Relaxed structures from a DFT study of these cases:
- butanethiol adsorbed on Si(100)-(2×1), with one OH and one H on each dimer, and every OH on the same side of the row
- the reaction OH* + BuSH → SBu* + H2O (BuSH = butanethiol) on Si(100)-(2×1), with one OH and one H on each dimer, and every OH on the same side of the row
- the reaction BuSH → SBu* + H* (by S-H scission, opening one of the surface's Si-Si bonds; BuSH = butanethiol) on Si(100)-(2×1), with one OH and one H on each dimer, and every OH on the same side of the row

They can include metastable forms and reference structures, such as a clean host or a free molecule. Learned potentials proposed many of the starting structures, and made any amorphous part.

A slab (C4H34O4SSi56), relaxed in r2SCAN+rVV10 with the first 32 atoms held:
99
Lattice="10.8715 0 0 0 10.8715 0 0 0 32.5" pbc="T T F"
H 0.806 0.806 6.006
H 6.239 0.804 6
H 1.912 1.912 6.006
H 7.35 1.914 6
H 3.524 3.524 6.006
H 8.957 3.522 6
H 4.63 4.63 6.006
H 10.068 4.632 6
H 0.804 6.239 6
H 6.242 6.242 6.006
H 7.348 7.348 6.006
H 1.914 7.35 6
H 3.522 8.957 6
H 8.959 8.959 6.006
H 4.632 10.068 6
H 10.066 10.066 6.006
Si 0 0 6.928
Si 5.436 0 6.928
Si 2.718 2.718 6.928
Si 8.154 2.718 6.928
Si 0 5.436 6.928
Si 5.436 5.436 6.928
Si 2.718 8.154 6.928
Si 8.154 8.154 6.928
Si 4.077 1.359 8.287
Si 9.513 1.359 8.287
Si 1.359 4.077 8.287
Si 6.795 4.077 8.287
Si 4.077 6.795 8.287
Si 9.513 6.795 8.287
Si 1.359 9.513 8.287
Si 6.795 9.513 8.287
Si 8.129 0.02 9.644
Si 5.449 2.69 9.645
Si 10.851 2.745 9.643
Si 8.184 5.419 9.643
Si 2.692 5.457 9.644
Si 0.016 8.125 9.643
Si 5.417 8.179 9.643
Si 2.745 10.86 9.644
Si 1.369 1.377 10.923
Si 4.056 4.063 10.924
Si 6.809 6.806 10.919
Si 9.5 9.498 10.921
Si 6.785 1.35 11.079
Si 9.522 4.085 11.081
Si 1.353 6.788 11.081
Si 4.087 9.523 11.076
Si 5.464 5.405 12.193
Si 0.027 10.846 12.195
Si 2.7 2.731 12.292
Si 8.146 8.159 12.281
Si 8.159 2.709 12.448
Si 2.723 8.158 12.448
Si 0.01 5.429 12.506
Si 5.438 10.867 12.505
Si 9.597 1.261 13.638
Si 4.165 6.705 13.63
Si 6.731 4.127 13.7
Si 9.453 6.864 13.747
Si 1.307 9.585 13.705
Si 4.001 1.428 13.75
Si 1.41 4.013 13.825
Si 6.858 9.447 13.8
Si 4.943 3.227 14.939
Si 3.267 4.974 14.941
Si 7.648 5.912 14.922
Si 5.905 7.592 14.933
Si 10.391 8.676 14.925
Si 2.199 0.504 14.953
Si 0.43 2.17 14.971
Si 8.69 10.402 14.954
H 2.56 0.104 16.348
H 5.327 2.883 16.342
H 7.973 5.495 16.32
H 10.815 8.348 16.317
O 10.575 2.373 16.443
O 8.326 0.042 16.491
O 2.962 5.557 16.479
O 5.239 7.807 16.455
H 3.556 6.278 16.733
H 8.885 0.771 16.795
H 10.618 5.85 16.987
H 0.083 2.971 17.128
H 5.824 8.127 17.15
H 8.704 7.536 17.335
H 1.873 4.599 17.998
C 10.774 5.925 18.065
H 0.586 6.754 18.252
C 8.813 7.473 18.423
H 8.769 5.319 18.553
S 0.716 4.397 18.66
H 9.484 8.292 18.702
C 9.456 6.139 18.791
H 6.752 6.892 18.773
H 7.039 8.651 18.844
C 7.457 7.669 19.085
H 9.622 6.102 19.873
H 7.533 7.614 20.174

A slab (C4H34O4SSi56), relaxed in r2SCAN+rVV10 with the first 32 atoms held:
99
Lattice="10.8715 0 0 0 10.8715 0 0 0 32.5" pbc="T T F"
H 0.806 0.806 6.006
H 6.239 0.804 6
H 1.912 1.912 6.006
H 7.35 1.914 6
H 3.524 3.524 6.006
H 8.957 3.522 6
H 4.63 4.63 6.006
H 10.068 4.632 6
H 0.804 6.239 6
H 6.242 6.242 6.006
H 7.348 7.348 6.006
H 1.914 7.35 6
H 3.522 8.957 6
H 8.959 8.959 6.006
H 4.632 10.068 6
H 10.066 10.066 6.006
Si 0 0 6.928
Si 5.436 0 6.928
Si 2.718 2.718 6.928
Si 8.154 2.718 6.928
Si 0 5.436 6.928
Si 5.436 5.436 6.928
Si 2.718 8.154 6.928
Si 8.154 8.154 6.928
Si 4.077 1.359 8.287
Si 9.513 1.359 8.287
Si 1.359 4.077 8.287
Si 6.795 4.077 8.287
Si 4.077 6.795 8.287
Si 9.513 6.795 8.287
Si 1.359 9.513 8.287
Si 6.795 9.513 8.287
Si 8.13 0.022 9.644
Si 5.449 2.693 9.645
Si 10.851 2.743 9.644
Si 8.184 5.419 9.642
Si 2.694 5.456 9.646
Si 0.018 8.124 9.643
Si 5.414 8.178 9.642
Si 2.743 10.859 9.644
Si 1.368 1.373 10.926
Si 4.061 4.065 10.93
Si 6.805 6.804 10.915
Si 9.504 9.502 10.919
Si 6.787 1.356 11.078
Si 9.523 4.086 11.08
Si 1.353 6.786 11.083
Si 4.08 9.521 11.076
Si 5.47 5.406 12.205
Si 0.028 10.843 12.207
Si 2.7 2.73 12.29
Si 8.145 8.158 12.266
Si 8.159 2.718 12.453
Si 0.01 5.427 12.507
Si 2.718 8.155 12.456
Si 5.434 10.87 12.491
Si 9.596 1.268 13.642
Si 4.166 6.707 13.639
Si 4.004 1.424 13.744
Si 6.741 4.135 13.722
Si 9.444 6.866 13.734
Si 1.3 9.574 13.724
Si 1.41 4.008 13.825
Si 6.854 9.45 13.774
Si 4.947 3.217 14.938
Si 3.273 4.963 14.936
Si 7.652 5.934 14.939
Si 5.905 7.613 14.928
Si 10.361 8.673 14.927
Si 8.673 10.406 14.938
Si 2.211 0.494 14.953
Si 0.444 2.153 14.972
H 5.315 2.872 16.345
H 8.006 5.569 16.347
H 10.717 8.326 16.333
H 2.573 0.109 16.352
O 5.253 7.877 16.448
O 8.283 0.041 16.471
O 10.626 2.346 16.467
O 2.966 5.52 16.484
H 8.856 0.747 16.798
H 3.551 6.237 16.764
H 5.771 8.407 17.062
H 0.333 2.645 17.208
H 0.635 6.166 17.344
H 2.168 8.195 17.544
H 2.097 4.309 17.912
H 10.017 4.458 18.352
C 0.356 6.243 18.4
H 10.321 6.86 18.434
C 1.83 8.295 18.579
H 0.97 8.969 18.574
S 1.36 3.642 18.826
C 10.857 4.862 18.918
H 2.628 8.779 19.145
H 2.356 6.298 19.188
C 1.47 6.939 19.172
H 10.572 4.901 19.971
H 1.164 7.057 20.218

A slab (C4H34O4SSi56), relaxed in r2SCAN+rVV10 with the first 32 atoms held:
99
Lattice="10.8715 0 0 0 10.8715 0 0 0 32.5" pbc="T T F"
H 0.806 0.806 6.006
H 6.239 0.804 6
H 1.912 1.912 6.006
H 7.35 1.914 6
H 3.524 3.524 6.006
H 8.957 3.522 6
H 4.63 4.63 6.006
H 10.068 4.632 6
H 0.804 6.239 6
H 6.242 6.242 6.006
H 7.348 7.348 6.006
H 1.914 7.35 6
H 3.522 8.957 6
H 8.959 8.959 6.006
H 4.632 10.068 6
H 10.066 10.066 6.006
Si 0 0 6.928
Si 5.436 0 6.928
Si 2.718 2.718 6.928
Si 8.154 2.718 6.928
Si 0 5.436 6.928
Si 5.436 5.436 6.928
Si 2.718 8.154 6.928
Si 8.154 8.154 6.928
Si 4.077 1.359 8.287
Si 9.513 1.359 8.287
Si 1.359 4.077 8.287
Si 6.795 4.077 8.287
Si 4.077 6.795 8.287
Si 9.513 6.795 8.287
Si 1.359 9.513 8.287
Si 6.795 9.513 8.287
Si 8.13 0.025 9.641
Si 5.46 2.706 9.644
Si 10.847 2.74 9.645
Si 8.167 5.41 9.645
Si 2.698 5.459 9.644
Si 0.032 8.136 9.641
Si 5.412 8.175 9.647
Si 2.735 10.843 9.643
Si 1.35 1.349 10.921
Si 4.085 4.09 10.929
Si 6.778 6.782 10.929
Si 9.524 9.521 10.911
Si 6.796 1.366 11.075
Si 9.504 4.074 11.079
Si 1.371 6.803 11.08
Si 4.07 9.507 11.083
Si 2.747 2.686 12.212
Si 8.191 8.122 12.199
Si 10.86 0.005 12.263
Si 5.418 5.449 12.292
Si 5.435 0.003 12.459
Si 8.149 2.715 12.49
Si 0.009 5.434 12.452
Si 2.728 8.148 12.507
Si 1.446 3.987 13.645
Si 6.886 9.422 13.63
Si 4.017 1.421 13.736
Si 6.717 4.138 13.743
Si 9.462 6.852 13.717
Si 1.286 9.584 13.731
Si 9.57 1.298 13.772
Si 4.136 6.737 13.827
Si 2.2 0.516 14.931
Si 0.517 2.255 14.94
Si 7.672 5.927 14.93
Si 6.01 7.678 14.938
Si 10.366 8.652 14.939
Si 8.62 10.331 14.923
Si 4.918 3.224 14.96
Si 3.155 4.897 14.975
H 2.542 0.153 16.337
H 8.042 5.584 16.337
H 10.722 8.285 16.345
H 5.288 2.838 16.357
O 7.954 10.6 16.44
O 0.117 2.756 16.472
O 2.443 5.119 16.452
O 5.759 8.233 16.491
H 6.327 8.98 16.723
H 0.67 3.476 16.803
H 8.449 0.292 17.042
H 2.825 5.732 17.118
H 3.512 8.838 17.294
H 4.754 0.112 17.46
H 4.832 6.84 18.327
C 3.431 8.743 18.376
C 4.539 0.149 18.534
H 3.558 0.628 18.63
H 2.418 9.024 18.67
H 5.651 1.993 18.822
S 3.582 6.975 18.805
H 5.458 9.127 18.958
H 6.584 0.528 19.136
C 4.476 9.597 19.079
C 5.596 0.986 19.238
H 4.275 9.611 20.155
H 5.384 1.075 20.306

A slab (C4H34O4SSi56), relaxed in r2SCAN+rVV10 with the first 32 atoms held:
99
Lattice="10.8715 0 0 0 10.8715 0 0 0 32.5" pbc="T T F"
H 0.806 0.806 6.006
H 6.239 0.804 6
H 1.912 1.912 6.006
H 7.35 1.914 6
H 3.524 3.524 6.006
H 8.957 3.522 6
H 4.63 4.63 6.006
H 10.068 4.632 6
H 0.804 6.239 6
H 6.242 6.242 6.006
H 7.348 7.348 6.006
H 1.914 7.35 6
H 3.522 8.957 6
H 8.959 8.959 6.006
H 4.632 10.068 6
H 10.066 10.066 6.006
Si 0 0 6.928
Si 5.436 0 6.928
Si 2.718 2.718 6.928
Si 8.154 2.718 6.928
Si 0 5.436 6.928
Si 5.436 5.436 6.928
Si 2.718 8.154 6.928
Si 8.154 8.154 6.928
Si 4.077 1.359 8.287
Si 9.513 1.359 8.287
Si 1.359 4.077 8.287
Si 6.795 4.077 8.287
Si 4.077 6.795 8.287
Si 9.513 6.795 8.287
Si 1.359 9.513 8.287
Si 6.795 9.513 8.287
Si 8.129 0.022 9.644
Si 5.452 2.69 9.643
Si 10.851 2.743 9.644
Si 8.181 5.421 9.644
Si 2.693 5.457 9.644
Si 0.015 8.127 9.645
Si 5.415 8.178 9.644
Si 2.747 10.855 9.643
Si 1.37 1.369 10.92
Si 4.067 4.067 10.92
Si 6.804 6.807 10.924
Si 9.495 9.501 10.924
Si 6.79 1.354 11.08
Si 9.52 4.086 11.079
Si 1.352 6.789 11.079
Si 4.084 9.519 11.08
Si 5.462 5.408 12.207
Si 0.025 10.843 12.203
Si 2.71 2.726 12.271
Si 8.14 8.162 12.283
Si 8.158 2.72 12.455
Si 0.003 5.434 12.5
Si 2.724 8.147 12.455
Si 5.446 10.864 12.498
Si 9.596 1.269 13.645
Si 4.016 1.43 13.733
Si 6.741 4.143 13.719
Si 4.164 6.701 13.651
Si 9.44 6.865 13.748
Si 1.296 9.565 13.709
Si 1.421 4.012 13.788
Si 6.849 9.444 13.807
Si 2.212 0.493 14.914
Si 0.466 2.17 14.935
Si 4.945 3.23 14.933
Si 3.249 4.963 14.949
Si 10.376 8.664 14.944
Si 8.689 10.403 14.946
Si 7.643 5.937 14.954
Si 5.883 7.609 14.97
H 2.561 0.102 16.311
H 5.339 2.875 16.332
H 10.76 8.312 16.345
H 8.005 5.546 16.35
O 8.317 0.077 16.473
O 10.689 2.415 16.456
O 2.867 5.47 16.486
O 5.206 7.841 16.465
H 8.899 0.777 16.795
H 3.433 6.181 16.812
H 0.381 2.837 17.114
H 5.563 8.537 17.059
H 5.927 0.235 17.26
H 3.948 1.599 17.769
H 2.155 3.324 18.072
H 3.511 10.013 18.063
S 5.89 10.321 18.349
H 1.65 0.841 18.398
C 3.743 1.179 18.76
C 4.131 10.582 18.759
C 1.908 2.885 19.045
C 2.274 1.406 19.099
H 0.846 3.047 19.251
H 4.382 1.726 19.461
H 2.47 3.46 19.784
H 4.006 10.141 19.751
H 2.058 1.006 20.095

A slab (C4H34O4SSi56), relaxed in r2SCAN+rVV10 with the first 32 atoms held:
99
Lattice="10.8715 0 0 0 10.8715 0 0 0 32.5" pbc="T T F"
H 0.806 0.806 6.006
H 6.239 0.804 6
H 1.912 1.912 6.006
H 7.35 1.914 6
H 3.524 3.524 6.006
H 8.957 3.522 6
H 4.63 4.63 6.006
H 10.068 4.632 6
H 0.804 6.239 6
H 6.242 6.242 6.006
H 7.348 7.348 6.006
H 1.914 7.35 6
H 3.522 8.957 6
H 8.959 8.959 6.006
H 4.632 10.068 6
H 10.066 10.066 6.006
Si 0 0 6.928
Si 5.436 0 6.928
Si 2.718 2.718 6.928
Si 8.154 2.718 6.928
Si 0 5.436 6.928
Si 5.436 5.436 6.928
Si 2.718 8.154 6.928
Si 8.154 8.154 6.928
Si 4.077 1.359 8.287
Si 9.513 1.359 8.287
Si 1.359 4.077 8.287
Si 6.795 4.077 8.287
Si 4.077 6.795 8.287
Si 9.513 6.795 8.287
Si 1.359 9.513 8.287
Si 6.795 9.513 8.287
Si 8.134 0.025 9.643
Si 5.462 2.706 9.644
Si 10.847 2.739 9.644
Si 8.167 5.41 9.645
Si 2.697 5.462 9.644
Si 0.031 8.136 9.642
Si 5.411 8.175 9.644
Si 2.735 10.842 9.642
Si 1.349 1.347 10.918
Si 4.086 4.093 10.925
Si 6.777 6.782 10.926
Si 9.525 9.521 10.917
Si 6.803 1.37 11.076
Si 9.506 4.073 11.078
Si 1.367 6.801 11.082
Si 4.069 9.504 11.08
Si 2.743 2.692 12.2
Si 8.184 8.124 12.2
Si 10.867 0.002 12.27
Si 5.419 5.449 12.291
Si 5.439 0.003 12.447
Si 8.156 2.719 12.498
Si 0.004 5.431 12.457
Si 2.726 8.144 12.505
Si 1.444 3.979 13.646
Si 6.882 9.426 13.633
Si 4.023 1.425 13.707
Si 6.723 4.148 13.749
Si 9.45 6.85 13.715
Si 1.295 9.58 13.742
Si 9.578 1.295 13.778
Si 4.126 6.727 13.823
Si 2.235 0.512 14.928
Si 0.531 2.24 14.948
Si 4.927 3.212 14.948
Si 7.655 5.949 14.947
Si 5.975 7.697 14.94
Si 10.361 8.647 14.93
Si 8.621 10.329 14.924
Si 3.161 4.874 14.972
H 2.656 0.154 16.315
H 5.286 2.814 16.343
H 10.685 8.265 16.338
H 8.034 5.602 16.35
O 7.971 10.587 16.446
O 0.126 2.746 16.477
O 2.462 5.068 16.459
O 5.645 8.291 16.469
H 6.231 9.012 16.738
H 0.702 3.442 16.819
H 8.509 0.208 17.073
H 2.953 5.535 17.177
H 2.111 8.015 17.265
H 0.886 10.255 17.646
H 4.548 7.474 17.955
C 2.246 7.999 18.348
H 3.27 9.881 18.408
H 2.176 1.3 18.618
S 3.63 6.874 18.745
C 1.167 10.257 18.706
H 1.366 7.514 18.777
C 2.417 9.403 18.901
H 0.471 1.42 19.036
C 1.369 0.819 19.178
H 0.33 9.798 19.245
H 2.663 9.35 19.967
H 1.637 0.847 20.236

A slab (C4H34O4SSi56), relaxed in r2SCAN+rVV10 with the first 32 atoms held:
99
Lattice="10.8715 0 0 0 10.8715 0 0 0 32.5" pbc="T T F"
H 0.806 0.806 6.006
H 6.239 0.804 6
H 1.912 1.912 6.006
H 7.35 1.914 6
H 3.524 3.524 6.006
H 8.957 3.522 6
H 4.63 4.63 6.006
H 10.068 4.632 6
H 0.804 6.239 6
H 6.242 6.242 6.006
H 7.348 7.348 6.006
H 1.914 7.35 6
H 3.522 8.957 6
H 8.959 8.959 6.006
H 4.632 10.068 6
H 10.066 10.066 6.006
Si 0 0 6.928
Si 5.436 0 6.928
Si 2.718 2.718 6.928
Si 8.154 2.718 6.928
Si 0 5.436 6.928
Si 5.436 5.436 6.928
Si 2.718 8.154 6.928
Si 8.154 8.154 6.928
Si 4.077 1.359 8.287
Si 9.513 1.359 8.287
Si 1.359 4.077 8.287
Si 6.795 4.077 8.287
Si 4.077 6.795 8.287
Si 9.513 6.795 8.287
Si 1.359 9.513 8.287
Si 6.795 9.513 8.287
Si 8.132 0.024 9.646
Si 5.459 2.697 9.644
Si 10.85 2.737 9.642
Si 8.177 5.411 9.643
Si 2.696 5.459 9.644
Si 0.021 8.135 9.645
Si 5.411 8.177 9.64
Si 2.737 10.852 9.645
Si 1.353 1.357 10.928
Si 4.078 4.077 10.922
Si 6.79 6.793 10.913
Si 9.515 9.518 10.928
Si 6.798 1.362 11.083
Si 9.512 4.069 11.077
Si 1.36 6.798 11.078
Si 4.078 9.515 11.076
Si 2.728 2.708 12.239
Si 5.449 5.426 12.241
Si 8.155 8.142 12.228
Si 0.004 10.869 12.262
Si 5.438 0 12.476
Si 8.163 2.71 12.489
Si 0.007 5.425 12.464
Si 2.725 8.155 12.476
Si 4.009 1.423 13.73
Si 1.434 3.999 13.715
Si 6.733 4.141 13.733
Si 4.153 6.72 13.717
Si 9.44 6.844 13.699
Si 6.865 9.434 13.714
Si 1.305 9.579 13.739
Si 9.58 1.28 13.759
Si 4.935 3.22 14.938
Si 3.221 4.93 14.936
Si 7.656 5.939 14.939
Si 5.937 7.647 14.942
Si 10.369 8.63 14.898
Si 2.215 0.512 14.955
Si 0.495 2.231 14.966
Si 8.658 10.323 14.952
H 2.618 0.144 16.348
H 5.293 2.857 16.343
H 8.032 5.584 16.342
H 10.67 8.24 16.302
O 10.847 2.689 16.474
O 2.711 5.328 16.473
O 5.424 8.057 16.477
O 8.175 10.586 16.525
H 3.239 5.992 16.929
H 5.988 8.692 16.932
H 0.562 3.263 16.977
H 8.91 10.772 17.124
H 0.118 5.979 17.406
H 1.581 8.094 17.437
C 0.088 6.022 18.497
C 1.519 8.115 18.53
S 0.447 10.763 18.505
H 10.249 8.048 18.61
H 2.645 9.955 18.625
H 10.02 5.576 18.826
H 0.908 5.403 18.87
H 2.37 7.528 18.902
C 0.222 7.46 18.984
C 1.715 9.542 19.02
H 10.392 10.423 19.417
H 0.164 7.493 20.079
H 1.776 9.585 20.108

A slab (C4H32O3SSi56), relaxed in r2SCAN+rVV10 with the first 32 atoms held:
96
Lattice="10.8715 0 0 0 10.8715 0 0 0 32.5" pbc="T T F"
H 0.806 0.806 6.005
H 6.239 0.804 6
H 1.912 1.912 6.005
H 7.35 1.914 6
H 3.524 3.524 6.005
H 8.957 3.522 6
H 4.63 4.63 6.005
H 10.068 4.632 6
H 0.804 6.239 6
H 6.242 6.242 6.005
H 7.348 7.348 6.005
H 1.914 7.35 6
H 3.522 8.957 6
H 8.959 8.959 6.005
H 4.632 10.068 6
H 10.066 10.066 6.005
Si 0 0 6.928
Si 5.436 0 6.928
Si 2.718 2.718 6.928
Si 8.154 2.718 6.928
Si 0 5.436 6.928
Si 5.436 5.436 6.928
Si 2.718 8.154 6.928
Si 8.154 8.154 6.928
Si 4.077 1.359 8.287
Si 9.513 1.359 8.287
Si 1.359 4.077 8.287
Si 6.795 4.077 8.287
Si 4.077 6.795 8.287
Si 9.513 6.795 8.287
Si 1.359 9.513 8.287
Si 6.795 9.513 8.287
Si 8.13 0.022 9.643
Si 5.454 2.696 9.644
Si 10.848 2.742 9.644
Si 8.178 5.417 9.644
Si 2.695 5.459 9.644
Si 0.023 8.124 9.641
Si 5.413 8.176 9.644
Si 2.742 10.854 9.643
Si 1.363 1.366 10.921
Si 4.072 4.077 10.923
Si 6.797 6.798 10.924
Si 9.507 9.501 10.912
Si 6.791 1.359 11.078
Si 9.517 4.082 11.081
Si 1.356 6.788 11.085
Si 4.077 9.516 11.078
Si 5.453 5.419 12.234
Si 0.015 10.847 12.213
Si 2.711 2.73 12.255
Si 8.157 8.151 12.252
Si 8.156 2.718 12.466
Si 0.006 5.427 12.497
Si 2.722 8.151 12.471
Si 5.437 10.87 12.482
Si 9.59 1.266 13.668
Si 4.009 1.439 13.721
Si 6.734 4.138 13.734
Si 4.153 6.712 13.698
Si 9.446 6.862 13.735
Si 6.866 9.445 13.742
Si 1.286 9.57 13.723
Si 1.428 4.004 13.776
Si 2.227 0.488 14.93
Si 0.476 2.172 14.942
Si 4.935 3.222 14.948
Si 7.651 5.939 14.945
Si 5.924 7.639 14.938
Si 10.362 8.66 14.946
Si 8.661 10.387 14.95
Si 3.233 4.948 14.968
H 2.65 0.103 16.309
H 5.305 2.842 16.346
H 8.011 5.579 16.349
H 10.73 8.293 16.347
O 2.797 5.413 16.502
O 5.363 8.001 16.468
O 8.211 10.848 16.479
H 8.751 0.7 16.836
S 10.48 2.583 16.887
H 3.363 6.082 16.901
H 5.933 8.567 16.998
H 0.63 10.78 17.425
H 1.849 2.145 17.672
C 0.853 1.942 18.073
C 0.659 0.465 18.368
H 1.696 8.751 18.464
H 2.734 0.127 18.803
H 10.553 0.312 18.839
H 0.736 2.548 18.973
C 1.762 10.766 19.252
C 1.628 9.259 19.429
H 0.664 8.998 19.87
H 2.411 8.859 20.074
H 1.747 0.393 20.227

A slab (C4H32O3SSi56), relaxed in r2SCAN+rVV10 with the first 32 atoms held:
96
Lattice="10.8715 0 0 0 10.8715 0 0 0 32.5" pbc="T T F"
H 0.806 0.806 6.005
H 6.239 0.804 6
H 1.912 1.912 6.005
H 7.35 1.914 6
H 3.524 3.524 6.005
H 8.957 3.522 6
H 4.63 4.63 6.005
H 10.068 4.632 6
H 0.804 6.239 6
H 6.242 6.242 6.005
H 7.348 7.348 6.005
H 1.914 7.35 6
H 3.522 8.957 6
H 8.959 8.959 6.005
H 4.632 10.068 6
H 10.066 10.066 6.005
Si 0 0 6.928
Si 5.436 0 6.928
Si 2.718 2.718 6.928
Si 8.154 2.718 6.928
Si 0 5.436 6.928
Si 5.436 5.436 6.928
Si 2.718 8.154 6.928
Si 8.154 8.154 6.928
Si 4.077 1.359 8.287
Si 9.513 1.359 8.287
Si 1.359 4.077 8.287
Si 6.795 4.077 8.287
Si 4.077 6.795 8.287
Si 9.513 6.795 8.287
Si 1.359 9.513 8.287
Si 6.795 9.513 8.287
Si 8.129 0.023 9.644
Si 5.455 2.693 9.643
Si 10.85 2.742 9.645
Si 8.182 5.415 9.642
Si 2.695 5.457 9.645
Si 0.02 8.127 9.641
Si 5.413 8.179 9.643
Si 2.739 10.859 9.646
Si 1.361 1.369 10.932
Si 4.071 4.069 10.923
Si 6.803 6.798 10.914
Si 9.504 9.503 10.916
Si 6.791 1.359 11.082
Si 9.518 4.08 11.083
Si 1.354 6.791 11.08
Si 4.079 9.522 11.077
Si 5.464 5.411 12.214
Si 0.01 10.846 12.22
Si 2.716 2.726 12.272
Si 8.153 8.148 12.253
Si 5.434 0.002 12.489
Si 8.16 2.716 12.471
Si 0.004 5.433 12.495
Si 2.719 8.157 12.459
Si 9.586 1.263 13.683
Si 4.005 1.431 13.748
Si 6.737 4.14 13.728
Si 4.164 6.714 13.656
Si 9.444 6.863 13.737
Si 6.861 9.443 13.744
Si 1.29 9.574 13.722
Si 1.434 4.025 13.776
Si 2.205 0.493 14.949
Si 0.477 2.195 14.931
Si 4.94 3.231 14.945
Si 3.255 4.973 14.948
Si 7.649 5.938 14.944
Si 5.915 7.627 14.925
Si 10.371 8.658 14.943
Si 8.658 10.372 14.956
H 2.564 0.096 16.342
H 5.319 2.876 16.347
H 10.748 8.292 16.342
H 8 5.578 16.352
O 5.299 7.946 16.446
O 2.876 5.51 16.478
O 8.163 10.782 16.486
S 10.325 2.609 16.775
H 3.424 6.244 16.783
H 8.734 0.546 16.94
H 5.832 8.51 17.015
H 2.49 2.55 17.258
H 0.891 4.426 17.435
C 0.647 3.459 17.879
C 1.905 2.668 18.179
H 1.638 1.657 18.506
H 4.639 2.426 18.628
H 0.073 3.639 18.791
H 3.037 4.349 18.88
C 2.774 3.348 19.232
C 4.037 2.55 19.53
H 3.791 1.553 19.902
H 2.191 3.478 20.151
H 4.656 3.044 20.28

A slab (H24O4Si56), relaxed in r2SCAN+rVV10 with the first 32 atoms held:
84
Lattice="10.8715 0 0 0 10.8715 0 0 0 32.5" pbc="T T F"
H 0.806 0.806 6.005
H 6.239 0.804 6
H 1.912 1.912 6.005
H 7.35 1.914 6
H 3.524 3.524 6.005
H 8.957 3.522 6
H 4.63 4.63 6.005
H 10.068 4.632 6
H 0.804 6.239 6
H 6.242 6.242 6.005
H 7.348 7.348 6.005
H 1.914 7.35 6
H 3.522 8.957 6
H 8.959 8.959 6.005
H 4.632 10.068 6
H 10.066 10.066 6.005
Si 0 0 6.928
Si 5.436 0 6.928
Si 2.718 2.718 6.928
Si 8.154 2.718 6.928
Si 0 5.436 6.928
Si 5.436 5.436 6.928
Si 2.718 8.154 6.928
Si 8.154 8.154 6.928
Si 4.077 1.359 8.287
Si 9.513 1.359 8.287
Si 1.359 4.077 8.287
Si 6.795 4.077 8.287
Si 4.077 6.795 8.287
Si 9.513 6.795 8.287
Si 1.359 9.513 8.287
Si 6.795 9.513 8.287
Si 8.131 0.023 9.644
Si 5.458 2.697 9.643
Si 10.848 2.74 9.643
Si 8.174 5.413 9.643
Si 2.696 5.459 9.644
Si 0.022 8.133 9.643
Si 5.413 8.176 9.643
Si 2.738 10.849 9.643
Si 1.355 1.356 10.922
Si 4.077 4.078 10.921
Si 6.791 6.792 10.921
Si 9.513 9.514 10.922
Si 6.796 1.361 11.08
Si 9.511 4.076 11.079
Si 1.36 6.797 11.079
Si 4.076 9.513 11.079
Si 2.73 2.703 12.234
Si 5.442 5.427 12.247
Si 8.165 8.14 12.235
Si 0.005 10.863 12.249
Si 8.159 2.714 12.482
Si 0.003 5.433 12.471
Si 2.723 8.151 12.48
Si 5.439 10.87 12.473
Si 9.582 1.281 13.736
Si 4.013 1.423 13.729
Si 1.432 3.995 13.704
Si 6.732 4.143 13.734
Si 4.146 6.717 13.731
Si 9.45 6.857 13.727
Si 6.867 9.431 13.707
Si 1.298 9.579 13.733
Si 2.218 0.506 14.944
Si 0.502 2.217 14.947
Si 4.935 3.219 14.939
Si 3.206 4.917 14.94
Si 7.655 5.942 14.942
Si 5.937 7.65 14.945
Si 10.374 8.652 14.937
Si 8.645 10.349 14.943
H 2.586 0.144 16.346
H 5.295 2.852 16.343
H 8.021 5.584 16.346
H 10.731 8.282 16.341
O 0.001 2.636 16.478
O 2.65 5.276 16.47
O 5.429 8.06 16.477
O 8.094 10.696 16.478
H 0.539 3.299 16.924
H 5.983 8.695 16.941
H 8.662 0.385 17.014
H 3.192 5.878 16.989
